Relaxed structures from a DFT study of Cl substituting for W at the coincidence interface of tetragonal WSi2(110) with Ti-terminated TiN(111)

They can include metastable forms and reference structures, such as a clean host or a free molecule. Learned potentials proposed many of the starting structures, and made any amorphous part.

A periodic cell (ClN27Si48Ti36W23), relaxed in r2SCAN with the first 30 atoms held:
135
Lattice="9.0291 0 0 4.4596 7.8509 0 1.1133 0.648 23.2139" pbc="T T T"
N 1.393 0.815 18.825
N 4.409 0.815 18.827
N 7.416 0.819 18.832
N 2.883 3.438 18.827
N 5.902 3.44 18.822
N 8.902 3.415 18.766
N 4.371 6.05 18.832
N 7.362 6.061 18.766
N 10.405 6.061 18.758
Ti 8.887 5.177 19.726
Ti 10.403 2.574 19.937
Ti 7.372 7.781 19.937
Ti 4.415 2.574 20.029
Ti 7.415 2.587 19.98
Ti 5.908 5.177 19.98
Ti 11.872 5.18 19.973
Ti 10.364 7.771 19.973
Ti 13.375 7.789 20.056
Si 8.938 2.495 22.19
Si 11.162 3.832 22.215
Si 6.611 3.853 22.22
Si 6.58 6.546 22.19
Si 11.195 6.52 22.194
Si 8.841 7.819 22.215
W 6.651 1.257 22.339
W 4.374 5.169 22.339
W 8.888 5.178 22.281
W 2.152 1.257 22.361
Si 4.374 2.55 22.499
Si 13.404 7.806 22.52
Si 6.659 1.258 1.33
W 8.905 2.566 1.336
Si 6.652 3.878 1.287
Si 11.154 3.874 1.329
Si 4.378 5.179 1.329
Si 8.885 5.177 1.285
W 6.625 6.486 1.337
Si 8.873 7.795 1.33
Si 2.129 1.245 1.385
W 4.408 2.574 1.365
W 11.124 6.48 1.368
Si 13.406 7.809 1.397
W 1.016 0.599 3.627
W 5.529 0.593 3.607
Si 3.272 1.912 3.602
Si 7.785 1.917 3.603
Si 5.509 3.214 3.609
Si 10.009 3.213 3.603
W 3.24 4.527 3.613
W 7.759 4.524 3.603
Si 5.507 5.834 3.602
Si 10.004 5.832 3.615
Si 7.731 7.128 3.609
Si 12.244 7.135 3.62
W 4.385 2.543 5.836
Si 6.637 3.873 5.849
Si 6.637 1.247 5.875
Si 2.136 1.253 5.891
W 8.89 2.551 5.876
Si 11.149 3.862 5.881
Si 4.358 5.17 5.873
Si 8.849 5.16 5.881
W 6.605 6.485 5.885
W 11.116 6.497 5.876
Si 8.86 7.803 5.885
Si 13.394 7.804 5.887
Si 5.457 3.191 8.011
W 3.196 4.507 8.062
Si 10.007 5.829 8.081
Si 12.245 7.107 8.098
W 1.059 0.623 8.165
W 5.518 0.591 8.178
Si 3.299 1.941 8.211
Si 7.729 1.922 8.183
Si 10.01 3.203 8.169
W 7.709 4.504 8.152
Si 5.467 5.778 8.222
Si 7.729 7.149 8.17
Si 8.961 5.253 10.178
Si 13.329 7.837 10.172
W 11.169 6.428 10.34
W 8.85 2.563 10.384
W 6.633 6.503 10.394
Si 8.95 7.792 10.55
Si 6.741 1.094 10.61
Cl 4.831 3.203 10.585
Si 11.045 3.916 10.574
Si 1.963 1.184 10.668
Si 6.974 4.097 10.775
Si 4.39 5.547 10.825
Ti 8.878 5.159 12.701
Ti 13.438 7.826 12.682
Ti 4.436 2.562 12.821
Ti 7.42 2.554 12.828
Ti 10.453 2.575 12.788
Ti 7.407 7.837 12.772
Ti 10.387 7.815 12.819
Ti 5.908 5.217 12.892
Ti 11.91 5.191 12.852
N 2.929 1.713 13.944
N 8.933 1.694 13.933
N 10.41 4.308 13.937
N 8.894 6.93 13.918
N 11.917 6.941 13.941
N 5.91 1.699 13.962
N 4.4 4.304 13.961
N 7.422 4.307 13.977
N 5.891 6.953 13.95
Ti 1.411 0.823 15.129
Ti 4.42 0.825 15.146
Ti 7.428 0.816 15.137
Ti 2.907 3.44 15.143
Ti 8.925 3.451 15.112
Ti 7.417 6.067 15.113
Ti 10.388 6.051 15.102
Ti 5.906 3.438 15.153
Ti 4.373 6.066 15.154
N 8.9 5.184 16.344
N 4.407 2.568 16.403
N 7.415 2.551 16.377
N 10.426 2.554 16.373
N 5.88 5.193 16.377
N 11.918 5.194 16.375
N 7.366 7.81 16.372
N 10.398 7.806 16.372
N 13.397 7.803 16.375
Ti 2.909 1.698 17.644
Ti 8.922 1.693 17.614
Ti 7.377 4.298 17.578
Ti 10.428 4.304 17.575
Ti 5.878 6.929 17.615
Ti 8.888 6.947 17.576
Ti 11.889 6.924 17.623
Ti 5.904 1.693 17.662
Ti 4.385 4.304 17.664

A slab (ClN27Si48Ti36W23, net moment 4.4 μB), relaxed in r2SCAN with the first 30 atoms held:
135
Lattice="9.0291 0 0 4.4596 7.8509 0 0 0 33.88" pbc="T T F"
N 1.391 0.818 12.52
N 4.408 0.818 12.522
N 7.414 0.821 12.527
N 2.881 3.44 12.522
N 5.901 3.442 12.517
N 8.901 3.417 12.461
N 4.369 6.053 12.527
N 7.361 6.063 12.461
N 10.404 6.063 12.454
Ti 8.886 5.18 13.422
Ti 10.402 2.576 13.632
Ti 7.371 7.783 13.632
Ti 4.413 2.576 13.725
Ti 7.414 2.59 13.675
Ti 5.907 5.179 13.675
Ti 11.871 5.183 13.668
Ti 10.363 7.774 13.668
Ti 13.374 7.792 13.751
Si 8.937 2.497 15.885
Si 11.16 3.834 15.91
Si 6.61 3.855 15.916
Si 6.579 6.549 15.885
Si 11.193 6.523 15.89
Si 8.839 7.822 15.91
W 6.65 1.259 16.034
W 4.373 5.172 16.034
W 8.887 5.18 15.976
W 2.151 1.26 16.056
Si 4.372 2.553 16.194
Si 13.402 7.808 16.215
Cl 2.899 1.695 4.666
Ti 4.398 2.568 6.482
Ti 7.405 2.571 6.504
Ti 10.423 2.566 6.482
Ti 5.886 5.18 6.504
Ti 8.892 5.183 6.506
Ti 11.908 5.194 6.512
Ti 7.373 7.807 6.482
Ti 10.391 7.8 6.512
Ti 13.381 7.796 6.51
N 2.898 1.695 7.631
N 5.909 1.694 7.608
N 8.916 1.691 7.604
N 4.385 4.313 7.609
N 7.393 4.311 7.612
N 10.406 4.312 7.602
N 5.867 6.929 7.604
N 8.883 6.93 7.602
N 11.894 6.93 7.615
Ti 1.391 0.818 8.819
Ti 4.414 0.818 8.819
Ti 7.418 0.823 8.825
Ti 2.884 3.446 8.819
Ti 5.89 3.436 8.819
Ti 8.908 3.433 8.802
Ti 4.373 6.055 8.825
Ti 7.378 6.062 8.802
Ti 10.393 6.057 8.803
N 8.89 5.182 10.044
N 4.396 2.567 10.081
N 7.403 2.556 10.063
N 10.417 2.554 10.061
N 5.872 5.186 10.063
N 11.913 5.187 10.065
N 7.359 7.808 10.061
N 10.387 7.808 10.065
N 13.387 7.799 10.071
Ti 2.905 1.699 11.33
Ti 5.899 1.696 11.349
Ti 8.918 1.698 11.313
Ti 4.381 4.303 11.349
Ti 7.372 4.299 11.269
Ti 10.42 4.303 11.27
Ti 5.874 6.928 11.313
Ti 8.882 6.946 11.27
Ti 11.88 6.922 11.315
Si 5.533 0.597 18.247
Si 7.779 1.912 18.246
Si 3.245 4.527 18.247
Si 7.77 4.53 18.205
Si 5.498 5.831 18.246
Si 10.004 5.83 18.205
W 7.745 7.139 18.25
Si 1.036 0.61 18.314
Si 3.251 1.9 18.303
W 5.529 3.225 18.279
W 10.026 3.219 18.25
W 12.243 7.133 18.28
W 6.66 1.247 20.526
W 2.143 1.254 20.546
Si 4.403 2.57 20.547
Si 8.91 2.573 20.523
Si 6.636 3.869 20.542
Si 11.141 3.87 20.52
W 4.368 5.185 20.526
W 8.885 5.178 20.528
Si 6.632 6.487 20.523
Si 11.133 6.487 20.543
Si 8.861 7.786 20.52
Si 13.371 7.789 20.546
Si 1.026 0.604 22.807
Si 5.533 0.608 22.796
Si 3.273 1.912 22.833
Si 7.771 1.911 22.796
W 5.515 3.217 22.777
W 10.029 3.215 22.794
Si 3.256 4.521 22.796
Si 7.759 4.523 22.823
Si 5.494 5.823 22.796
Si 9.996 5.825 22.799
W 7.743 7.142 22.794
W 12.256 7.14 22.815
W 6.65 1.263 25.046
W 4.377 5.168 25.046
W 2.162 1.265 25.065
Si 8.913 2.565 25.072
Si 11.143 3.867 25.073
W 8.865 5.166 25.064
Si 6.627 6.492 25.072
Si 11.136 6.488 25.095
Si 8.86 7.789 25.072
Si 13.378 7.793 25.096
Si 4.436 2.588 25.157
Si 6.593 3.844 25.155
W 10.028 3.216 27.213
W 7.743 7.141 27.213
W 12.257 7.141 27.218
Si 5.574 0.576 27.305
Si 7.779 1.859 27.304
Si 3.248 4.573 27.305
Si 5.452 5.856 27.304
Si 1.063 0.625 27.4
Si 3.232 1.887 27.363
Si 7.796 4.544 27.362
Si 9.964 5.806 27.4

A slab (ClN27Si48Ti36W23, net moment 5.3 μB), relaxed in r2SCAN with the first 30 atoms held:
135
Lattice="9.0291 0 0 4.4596 7.8509 0 0 0 33.88" pbc="T T F"
N 1.391 0.818 12.52
N 4.408 0.818 12.522
N 7.414 0.821 12.527
N 2.881 3.44 12.522
N 5.901 3.442 12.517
N 8.901 3.417 12.461
N 4.369 6.053 12.527
N 7.361 6.063 12.461
N 10.404 6.063 12.454
Ti 8.886 5.18 13.422
Ti 10.402 2.576 13.632
Ti 7.371 7.783 13.632
Ti 4.413 2.576 13.725
Ti 7.414 2.59 13.675
Ti 5.907 5.179 13.675
Ti 11.871 5.183 13.668
Ti 10.363 7.774 13.668
Ti 13.374 7.792 13.751
Si 8.937 2.497 15.885
Si 11.16 3.834 15.91
Si 6.61 3.855 15.916
Si 6.579 6.549 15.885
Si 11.193 6.523 15.89
Si 8.839 7.822 15.91
W 6.65 1.259 16.034
W 4.373 5.172 16.034
W 8.887 5.18 15.976
W 2.151 1.26 16.056
Si 4.372 2.553 16.194
Si 13.402 7.808 16.215
Ti 4.401 2.57 6.504
Ti 7.403 2.568 6.503
Ti 10.422 2.564 6.504
Ti 5.883 5.18 6.503
Ti 8.898 5.186 6.504
Ti 11.906 5.184 6.503
Ti 7.371 7.807 6.504
Ti 10.382 7.803 6.503
Ti 13.393 7.803 6.501
N 2.9 1.696 7.611
N 5.909 1.694 7.612
N 8.917 1.693 7.608
N 4.385 4.313 7.612
N 7.394 4.311 7.606
N 10.406 4.31 7.605
N 5.869 6.929 7.608
N 8.881 6.931 7.605
N 11.895 6.931 7.609
Ti 1.398 0.821 8.82
Ti 4.408 0.822 8.82
Ti 7.418 0.823 8.826
Ti 2.886 3.438 8.82
Ti 5.894 3.438 8.82
Ti 8.904 3.436 8.802
Ti 4.372 6.055 8.826
Ti 7.379 6.057 8.802
Ti 10.393 6.057 8.802
N 8.891 5.183 10.043
N 4.398 2.567 10.084
N 7.403 2.555 10.063
N 10.416 2.555 10.064
N 5.871 5.187 10.064
N 11.913 5.187 10.065
N 7.36 7.807 10.064
N 10.388 7.808 10.065
N 13.386 7.799 10.071
Ti 2.905 1.699 11.334
Ti 5.899 1.695 11.348
Ti 8.918 1.697 11.312
Ti 4.381 4.304 11.348
Ti 7.372 4.299 11.268
Ti 10.421 4.304 11.269
Ti 5.874 6.928 11.312
Ti 8.883 6.946 11.269
Ti 11.88 6.922 11.316
Si 5.533 0.597 18.246
Si 7.779 1.912 18.245
Si 3.246 4.527 18.247
Si 7.77 4.53 18.204
Si 5.498 5.831 18.246
Si 10.004 5.83 18.204
Si 1.036 0.611 18.314
Si 3.251 1.9 18.303
W 5.528 3.226 18.281
W 10.026 3.22 18.251
W 7.745 7.139 18.251
W 12.244 7.133 18.281
W 6.66 1.248 20.523
W 2.143 1.256 20.548
Si 4.405 2.57 20.549
Si 8.908 2.574 20.521
Si 6.636 3.868 20.543
Si 11.141 3.871 20.517
W 4.368 5.185 20.533
W 8.884 5.179 20.529
Si 6.631 6.487 20.52
Si 11.134 6.487 20.543
Si 8.862 7.788 20.519
Si 13.37 7.789 20.546
Si 1.025 0.606 22.805
Si 5.541 0.609 22.795
Si 3.272 1.916 22.832
Si 7.767 1.905 22.795
W 5.522 3.205 22.785
W 10.021 3.214 22.791
Si 3.255 4.516 22.8
Si 7.757 4.526 22.822
Si 5.5 5.822 22.8
Si 9.995 5.827 22.797
W 7.748 7.148 22.791
W 12.253 7.146 22.819
Si 8.889 2.571 25.044
W 4.371 5.179 25.016
Si 8.867 7.813 25.044
W 2.155 1.274 25.064
W 6.657 1.252 25.099
Si 11.118 3.861 25.072
W 8.861 5.177 25.062
Si 6.644 6.512 25.071
Si 11.14 6.459 25.093
Si 13.402 7.775 25.095
Si 4.434 2.592 25.172
Si 6.591 3.848 25.171
W 9.901 3.172 27.194
W 12.387 6.92 27.226
W 7.845 7.23 27.194
Si 5.692 0.356 27.333
Si 7.912 1.649 27.334
Si 3.268 4.347 27.282
Si 5.64 5.727 27.281
Si 1.101 0.53 27.395
Si 3.129 1.934 27.408
Si 7.806 4.656 27.407
Si 10.029 5.726 27.394
Cl 6.363 1.762 29.118
